Relaxed structures: Zn0.25Mg0.75S0.4375Te0.5625/ZnSe0.0625Te0.9375 on ZnTe(001)

Each layer is strained to the substrate's lattice, and an alloy is one quasirandom cell.

A superlattice of the two layers (Mg18S11Se2Te35Zn30), relaxed in r2SCAN:
96
Lattice="8.6083 0 0 0 8.6083 0 0 0 35.732" pbc="T T T"
Mg 8.434 4.225 0.737
Mg 4.46 4.257 0.683
Mg 4.311 0.078 0.884
Mg 8.603 0.119 0.971
S 2.201 0.147 2.205
S 6.412 0.114 2.202
Te 2.17 4.218 2.204
S 6.42 4.184 2.164
Mg 6.436 6.438 3.303
Zn 6.328 2.156 3.519
Mg 2.162 6.678 3.503
Zn 2.322 2.03 3.671
Te 8.573 2.076 4.974
S 4.372 2.161 4.951
Te 4.359 6.428 5.079
Te 8.545 6.533 5.066
Zn 4.331 4.105 6.365
Mg 4.491 0.202 6.503
Mg 0.038 4.277 6.6
Mg 8.424 0.032 6.834
S 6.34 0.014 8.123
Te 2.332 4.217 8.128
Te 6.333 4.276 8.079
Te 2.263 0.035 8.166
Mg 6.257 1.964 9.589
Mg 6.232 6.637 9.589
Zn 2.363 2.13 9.743
Mg 2.357 6.431 9.834
Te 0.024 2.108 11.012
S 4.319 2.092 11.087
S 4.385 6.513 11.22
Te 8.523 6.513 11.201
Mg 4.51 4.249 12.335
Mg 4.306 0.064 12.533
Mg 8.386 4.215 12.72
Mg 8.599 0.119 12.892
S 2.256 0.131 13.95
Te 2.258 4.209 13.919
S 6.341 0.118 13.972
S 6.319 4.17 14.02
Mg 6.371 6.469 15.093
Mg 2.211 6.65 15.215
Zn 6.243 2.097 15.341
Zn 2.364 2.031 15.393
Te 8.603 2.102 16.683
S 4.307 2.09 16.773
Te 8.575 6.502 16.766
Te 4.322 6.482 16.895
Zn 4.287 4.093 18.108
Zn 4.246 0.166 18.237
Zn 0.006 4.275 18.174
Zn 0.072 0.03 18.314
Se 2.174 0.041 19.675
Te 6.443 0.048 19.726
Te 2.165 4.256 19.671
Te 6.435 4.253 19.667
Zn 2.177 6.552 21.069
Zn 2.145 2.05 21.151
Zn 6.428 6.446 21.156
Zn 6.461 2.163 21.263
Te 0.017 6.465 22.635
Te 0.024 2.139 22.725
Te 4.277 2.141 22.72
Te 4.281 6.468 22.68
Zn 0.018 4.327 24.208
Zn 4.282 4.316 24.219
Zn 4.302 8.597 24.238
Zn 8.596 8.582 24.225
Te 6.456 4.307 25.748
Te 2.148 4.308 25.755
Te 2.143 8.604 25.752
Te 6.452 8.604 25.762
Zn 6.454 2.147 27.305
Zn 2.149 2.152 27.279
Zn 2.15 6.455 27.271
Zn 6.452 6.46 27.297
Te 0.015 2.143 28.827
Te 4.282 2.145 28.835
Te 0.015 6.466 28.804
Te 4.282 6.467 28.81
Zn 0.004 4.319 30.322
Zn 4.288 4.324 30.338
Zn 0.103 8.593 30.367
Zn 4.195 8.592 30.379
Te 6.458 4.332 31.846
Se 2.141 8.584 31.826
Te 6.459 8.582 31.769
Te 2.138 4.33 31.861
Zn 2.147 2.046 33.232
Zn 6.455 2.109 33.269
Zn 2.126 6.562 33.336
Zn 6.473 6.507 33.377
Te 4.3 2.096 34.749
Te 8.605 2.088 34.771
Te 4.3 6.527 34.869
Te 8.602 6.535 34.944
